Relaxed structures: I4/m Ta4N5(001) on Fm-3m Cu(100)

1 cell of Ta4N5(001) on 8 of Cu(100), with [010] along [001]; the film is strained by +4.2% and +4.2% in the plane and −2.2% along its normal. The learned potential PET-MAD placed the film on the substrate, for up to three pairs of terminations. DFT then relaxed up to 6 Å on each side of the interface, with the rest of the substrate held and the rest of the film rigid, and the same atoms of each slab alone.

The interface (56 Cu, 30 N and 24 Ta atoms), relaxed in r2SCAN+rVV10:
110
Lattice="5.0479 5.0479 0 -5.0479 5.0479 0 0 0 38.4" pbc="T T F"
Cu 0 2.523 7.574
Cu -2.524 5.047 7.574
Cu 0 5.047 7.574
Cu 2.524 5.047 7.574
Cu -2.524 7.571 7.574
Cu 0 7.571 7.574
Cu 2.524 7.571 7.574
Cu 0 10.095 7.574
Cu 1.261 1.261 9.292
Cu -1.263 3.784 9.292
Cu 1.261 3.784 9.292
Cu 3.785 3.785 9.292
Cu -1.263 6.308 9.292
Cu 1.261 6.308 9.292
Cu 3.785 6.308 9.292
Cu 1.261 8.832 9.292
Cu 0.001 0.001 11.07
Cu -2.523 2.525 11.07
Cu 0.001 2.525 11.07
Cu 2.525 2.525 11.07
Cu -2.523 5.049 11.07
Cu 0.001 5.049 11.07
Cu 2.525 5.049 11.07
Cu 0.001 7.573 11.07
Cu -1.262 1.262 12.823
Cu 1.262 1.262 12.823
Cu -3.786 3.786 12.823
Cu -1.262 3.786 12.823
Cu 1.262 3.786 12.823
Cu 3.786 3.786 12.823
Cu -1.262 6.31 12.823
Cu 1.262 6.31 12.823
Cu -0.019 2.536 14.609
Cu -2.499 5.03 14.587
Cu 0.002 5.064 14.614
Cu 2.51 5.067 14.603
Cu -2.503 7.573 14.595
Cu 0.033 7.555 14.622
Cu 2.512 7.563 14.6
Cu 0.002 10.081 14.597
Cu 1.264 3.842 16.34
Cu -3.751 6.282 16.283
Cu -3.747 3.748 16.417
Cu -1.302 3.787 16.441
Cu -1.193 6.285 16.408
Cu 3.725 6.329 16.361
Cu -1.234 8.813 16.363
Cu 1.278 6.349 16.608
Cu -0.067 0.099 17.967
Cu 0.151 2.563 17.99
Cu -2.446 7.469 17.998
Cu 2.433 4.847 18.238
Cu -2.655 4.997 18.198
Cu -0.141 5.094 18.282
Cu 0.19 7.784 18.411
Cu -2.226 2.377 18.471
N -0.658 5.131 20.306
N -1.57 2.024 20.444
N 2.421 4.199 20.423
Ta 4.188 5.103 20.436
Ta 1.361 6.163 20.436
Ta -1.605 6.875 20.412
N 0.153 8.107 20.434
Ta 0.538 3.39 20.457
N -3.695 6.394 20.545
Ta -1.839 2.279 22.454
N 0.241 3.074 22.513
N -2.634 4.163 22.526
Ta -0.677 5.084 22.505
N 4.465 5.272 22.463
Ta -3.534 6.006 22.504
N 1.274 6.233 22.472
N -1.58 7.115 22.488
Ta 0.483 8.337 22.49
Ta 4.304 5.01 24.54
Ta -1.826 7.287 24.544
N 1.222 1.235 24.61
N -1.569 2.028 24.596
Ta 0.477 3.309 24.57
N 2.375 4.186 24.568
N -0.619 5.265 24.61
Ta 1.444 6.127 24.554
N 0.282 8.074 24.588
N -2.678 4.171 26.646
Ta -1.834 2.255 26.666
N 0.238 3.041 26.685
Ta -0.741 5.036 26.655
N 4.489 5.292 26.666
Ta -3.537 6.092 26.669
N 1.221 6.272 26.681
N -1.548 7.1 26.686
Ta 0.435 8.343 26.655
N -1.609 2.089 28.742
N 2.361 4.165 28.711
Ta 4.22 5.024 28.728
N -3.742 6.249 28.739
N 0.332 8.157 28.75
Ta 0.5 3.312 28.765
N -0.645 5.232 28.781
Ta 1.465 6.027 28.759
Ta -1.784 7.348 28.779
Ta -1.611 1.88 30.677
Ta -0.933 4.973 30.705
Ta -3.638 6.357 30.681
Ta 0.304 8.277 30.684
N -2.752 4.288 30.896
N 4.557 5.23 30.941
N 1.435 6.535 30.861
N 0.14 3.094 30.953
N -1.517 7.019 30.954

The strained slab of I4/m Ta4N5(001) alone (30 N and 24 Ta atoms), relaxed in r2SCAN+rVV10:
54
Lattice="5.0479 5.0479 0 -5.0479 5.0479 0 0 0 24" pbc="T T F"
N 2.507 4.2 6.649
N -1.544 2.04 6.663
N 0.313 7.931 6.701
N 1.368 1.393 6.76
N -0.284 5.115 6.776
Ta 0.145 3.08 6.924
Ta 4.469 5.109 6.941
Ta 1.644 6.109 6.932
Ta -1.668 7.442 6.889
Ta -0.746 5.046 8.826
Ta -3.457 6.016 8.849
N -1.539 7.169 8.809
Ta 0.545 8.344 8.8
Ta -1.716 2.274 8.853
N 0.33 3.051 8.923
N -2.622 4.13 8.885
N 4.529 5.26 8.9
N 1.353 6.255 8.892
Ta 4.328 4.996 10.939
N -0.625 5.221 10.935
Ta -1.65 7.078 10.89
N -1.529 1.933 10.979
Ta 0.574 3.365 10.982
N 2.514 4.082 10.955
Ta 1.492 5.973 10.993
N -3.696 6.297 10.973
N 0.338 8.058 10.95
Ta -1.726 2.212 13.039
N -2.57 4.128 13.018
Ta -0.633 4.993 13.028
N 4.597 5.25 13.039
Ta -3.429 6.049 13.041
Ta 0.543 8.3 13.028
N 0.346 2.999 13.058
N 1.329 6.229 13.054
N -1.44 7.057 13.058
N -1.501 2.046 15.115
Ta 0.608 3.27 15.138
N 2.47 4.123 15.084
Ta 4.328 4.981 15.1
Ta 1.573 5.984 15.132
N -3.634 6.206 15.112
N 0.44 8.114 15.123
N -0.537 5.189 15.154
Ta -1.676 7.305 15.152
Ta -1.503 1.837 17.05
Ta -0.825 4.931 17.078
Ta -3.53 6.315 17.053
Ta 0.412 8.235 17.057
N 1.543 6.492 17.234
N 0.248 3.052 17.326
N -2.644 4.245 17.268
N 4.665 5.187 17.314
N -1.409 6.976 17.326
